Relaxed surfaces of LiCrTiO4 (Imma)

Miller indices refer to the conventional cell with roughly a = 6.0 Å, b = 6.0 Å, c = 8.4 Å. A slab's termination, or an adsorbate's site, needn't be the most stable one. Unless it was free, the lattice is the bulk crystal's, which may come from another functional.

A (110) slab with H added as an adsorbate (8 Cr, 1 H, 8 Li, 32 O and 8 Ti atoms, net moment 1 μB), relaxed in r2SCAN with the first 29 atoms held:
57
Lattice="8.2697 0 0 0 8.3109 0 0 0 23.0102" pbc="T T F"
Li 3.72 1.633 6.778
O 8.059 0.138 7.015
O 3.879 4.219 7.032
O 6.217 1.908 7.069
O 2.164 6.099 7.096
Cr 4.067 6.169 7.239
O 4.26 8.169 7.193
Ti 6.272 0.087 7.329
Cr 8.165 2.056 7.254
O 1.935 2.167 7.253
O 0.13 3.99 7.291
O 6.069 6.342 7.265
Ti 2.045 4.319 7.374
Li 0.973 7.263 8.026
Li 5.212 3.215 8.102
Ti 2.05 1.908 9.132
O 0.076 2.113 9.143
Ti 6.242 6.099 9.085
O 4.239 6.264 9.124
O 3.979 1.917 9.226
O 1.955 4.006 9.209
Cr 4.107 8.231 9.202
O 6.113 8.151 9.167
O 2.118 0.037 9.313
Cr 8.246 4.088 9.263
O 6.262 4.205 9.348
O 8.139 6.079 9.332
Li 3.11 5.146 10.248
Li 7.245 0.961 10.262
O 2.145 1.897 11.15
O 4.005 0.025 11.181
Cr 4.114 2.014 11.202
O 6.237 6.077 11.212
O 6.098 2.098 11.323
O 4.232 3.952 11.276
O 8.094 4.201 11.283
Cr 8.233 6.169 11.308
Ti 6.057 4.215 11.368
O 1.977 6.264 11.354
O 0.105 8.156 11.382
Ti 2.098 8.284 11.392
Li 1.104 3.008 12.287
Li 5.151 7.173 12.549
Ti 6.362 1.88 13.139
Ti 2.15 6.018 13.212
O 1.965 8.122 13.239
O 4.189 2.023 13.269
O 6.075 3.853 13.317
O 0.115 6.285 13.317
Cr 8.228 8.239 13.266
O 8.138 1.904 13.392
O 6.331 0.09 13.505
Cr 4.009 4.065 13.549
O 2 4.238 13.523
H 3.586 1.354 13.629
O 3.913 6.026 13.557
Li 7.911 4.484 13.671

A (110) slab with H added as an adsorbate (8 Cr, 1 H, 8 Li, 32 O and 8 Ti atoms, net moment 1 μB), relaxed in r2SCAN with the first 29 atoms held:
57
Lattice="8.2697 0 0 0 8.3109 0 0 0 23.0102" pbc="T T F"
Li 3.72 1.633 6.778
O 8.059 0.138 7.015
O 3.879 4.219 7.032
O 6.217 1.908 7.069
O 2.164 6.099 7.096
Cr 4.067 6.169 7.239
O 4.26 8.169 7.193
Ti 6.272 0.087 7.329
Cr 8.165 2.056 7.254
O 1.935 2.167 7.253
O 0.13 3.99 7.291
O 6.069 6.342 7.265
Ti 2.045 4.319 7.374
Li 0.973 7.263 8.026
Li 5.212 3.215 8.102
Ti 2.05 1.908 9.132
O 0.076 2.113 9.143
Ti 6.242 6.099 9.085
O 4.239 6.264 9.124
O 3.979 1.917 9.226
O 1.955 4.006 9.209
Cr 4.107 8.231 9.202
O 6.113 8.151 9.167
O 2.118 0.037 9.313
Cr 8.246 4.088 9.263
O 6.262 4.205 9.348
O 8.139 6.079 9.332
Li 3.11 5.146 10.248
Li 7.245 0.961 10.262
O 3.978 0.045 11.154
O 2.121 1.921 11.175
Cr 4.099 1.997 11.229
O 8.122 4.182 11.241
O 4.237 3.971 11.347
O 6.259 6.056 11.282
Cr 8.256 6.198 11.315
O 0.14 8.148 11.297
Ti 1.989 0.017 11.43
O 6.113 2.066 11.367
Ti 6.219 4.176 11.384
O 1.981 6.245 11.373
Li 1.041 3.086 12.347
Li 4.98 7.297 12.363
Ti 6.092 1.785 13.188
O 4.271 2.079 13.24
Cr 4.034 4.059 13.229
Ti 2.129 6.02 13.206
O 6.055 3.956 13.277
O 0.113 6.221 13.321
O 1.995 8.028 13.283
O 6.285 0.021 13.482
O 2.15 4.185 13.475
O 3.987 5.958 13.471
Cr 0.008 8.198 13.531
O 8.079 1.944 13.675
Li 6.565 5.807 13.715
H 0.209 2.434 14.4

A (110) slab (8 Cr, 8 Li, 32 O and 8 Ti atoms), relaxed in r2SCAN with the first 29 atoms held:
56
Lattice="8.2697 0 0 0 8.3109 0 0 0 23.0102" pbc="T T F"
Li 3.72 1.633 6.778
O 8.059 0.138 7.015
O 3.879 4.219 7.032
O 6.217 1.908 7.069
O 2.164 6.099 7.096
Cr 4.067 6.169 7.239
O 4.26 8.169 7.193
Ti 6.272 0.087 7.329
Cr 8.165 2.056 7.254
O 1.935 2.167 7.253
O 0.13 3.99 7.291
O 6.069 6.342 7.265
Ti 2.045 4.319 7.374
Li 0.973 7.263 8.026
Li 5.212 3.215 8.102
Ti 2.05 1.908 9.132
O 0.076 2.113 9.143
Ti 6.242 6.099 9.085
O 4.239 6.264 9.124
O 3.979 1.917 9.226
O 1.955 4.006 9.209
Cr 4.107 8.231 9.202
O 6.113 8.151 9.167
O 2.118 0.037 9.313
Cr 8.246 4.088 9.263
O 6.262 4.205 9.348
O 8.139 6.079 9.332
Li 3.11 5.146 10.248
Li 7.245 0.961 10.262
O 4.004 0.028 11.179
O 2.128 1.902 11.162
Cr 4.112 2.018 11.246
O 6.253 6.07 11.198
O 6.09 2.1 11.301
O 8.113 4.19 11.283
Cr 8.241 6.187 11.308
O 1.978 6.266 11.342
Ti 2.107 0.008 11.426
O 4.211 3.994 11.367
Ti 6.184 4.198 11.379
O 0.104 8.155 11.386
Li 1.074 2.893 12.405
Li 5.106 7.156 12.485
Ti 6.18 1.788 13.136
O 4.263 2.116 13.217
Ti 2.137 6.019 13.18
O 1.934 8.076 13.245
O 6.068 3.938 13.257
Cr 4.028 4.049 13.255
O 0.124 6.25 13.318
Cr 8.203 8.25 13.271
O 6.299 0.008 13.415
O 2.079 4.198 13.44
O 8.012 1.891 13.476
O 3.923 5.966 13.496
Li 7.858 4.471 13.737

A (110) slab (8 Cr, 8 Li, 32 O and 8 Ti atoms), relaxed in HSE06+D4 with the first 29 atoms held:
56
Lattice="8.2697 0 0 0 8.3109 0 0 0 23.0102" pbc="T T F"
Li 3.72 1.633 6.778
O 8.059 0.138 7.015
O 3.879 4.219 7.032
O 6.217 1.908 7.069
O 2.164 6.099 7.096
Cr 4.067 6.169 7.239
O 4.26 8.169 7.193
Ti 6.272 0.087 7.329
Cr 8.165 2.056 7.254
O 1.935 2.167 7.253
O 0.13 3.99 7.291
O 6.069 6.342 7.265
Ti 2.045 4.319 7.374
Li 0.973 7.263 8.026
Li 5.212 3.215 8.102
Ti 2.05 1.908 9.132
O 0.076 2.113 9.143
Ti 6.242 6.099 9.085
O 4.239 6.264 9.124
O 3.979 1.917 9.226
O 1.955 4.006 9.209
Cr 4.107 8.231 9.202
O 6.113 8.151 9.167
O 2.118 0.037 9.313
Cr 8.246 4.088 9.263
O 6.262 4.205 9.348
O 8.139 6.079 9.332
Li 3.11 5.146 10.248
Li 7.245 0.961 10.262
O 2.129 1.892 11.142
O 3.988 0.037 11.167
Cr 4.113 2.025 11.23
O 6.253 6.061 11.174
O 6.089 2.113 11.288
O 4.224 3.994 11.349
O 8.099 4.199 11.272
Cr 8.241 6.191 11.288
O 1.976 6.277 11.328
Ti 2.102 0.003 11.399
Ti 6.179 4.197 11.354
O 0.115 8.153 11.366
Li 1.082 2.892 12.387
Li 5.102 7.168 12.458
Ti 6.184 1.799 13.109
O 4.283 2.133 13.197
O 6.069 3.95 13.223
Cr 4.037 4.061 13.232
Ti 2.137 6.026 13.152
O 1.929 8.077 13.207
Cr 8.202 8.256 13.244
O 0.135 6.261 13.291
O 6.297 0.029 13.365
O 8.005 1.889 13.443
O 2.09 4.217 13.393
O 3.911 5.979 13.457
Li 7.829 4.513 13.684

A (110) slab with H added as an adsorbate (8 Cr, 1 H, 8 Li, 32 O and 8 Ti atoms, net moment 1 μB), relaxed in HSE06+D4 with the first 29 atoms held:
57
Lattice="8.2697 0 0 0 8.3109 0 0 0 23.0102" pbc="T T F"
Li 3.72 1.633 6.778
O 8.059 0.138 7.015
O 3.879 4.219 7.032
O 6.217 1.908 7.069
O 2.164 6.099 7.096
Cr 4.067 6.169 7.239
O 4.26 8.169 7.193
Ti 6.272 0.087 7.329
Cr 8.165 2.056 7.254
O 1.935 2.167 7.253
O 0.13 3.99 7.291
O 6.069 6.342 7.265
Ti 2.045 4.319 7.374
Li 0.973 7.263 8.026
Li 5.212 3.215 8.102
Ti 2.05 1.908 9.132
O 0.076 2.113 9.143
Ti 6.242 6.099 9.085
O 4.239 6.264 9.124
O 3.979 1.917 9.226
O 1.955 4.006 9.209
Cr 4.107 8.231 9.202
O 6.113 8.151 9.167
O 2.118 0.037 9.313
Cr 8.246 4.088 9.263
O 6.262 4.205 9.348
O 8.139 6.079 9.332
Li 3.11 5.146 10.248
Li 7.245 0.961 10.262
O 2.147 1.892 11.126
O 3.988 0.04 11.168
Cr 4.115 2.023 11.185
O 4.255 3.952 11.23
O 6.237 6.069 11.187
O 6.096 2.11 11.304
Ti 6.058 4.216 11.344
O 8.08 4.213 11.265
Cr 8.232 6.175 11.287
O 1.974 6.278 11.334
O 0.116 8.155 11.359
Ti 2.092 8.284 11.366
Li 1.098 3.016 12.257
Li 5.138 7.184 12.52
Ti 6.364 1.892 13.103
O 4.2 2.034 13.244
Ti 2.145 6.029 13.18
O 1.956 8.131 13.198
Cr 8.228 8.248 13.237
O 6.087 3.858 13.277
O 0.121 6.302 13.289
O 6.328 0.115 13.45
O 8.125 1.907 13.351
Cr 4.007 4.077 13.538
O 1.985 4.267 13.484
O 3.888 6.054 13.524
H 3.61 1.357 13.598
Li 7.911 4.513 13.626
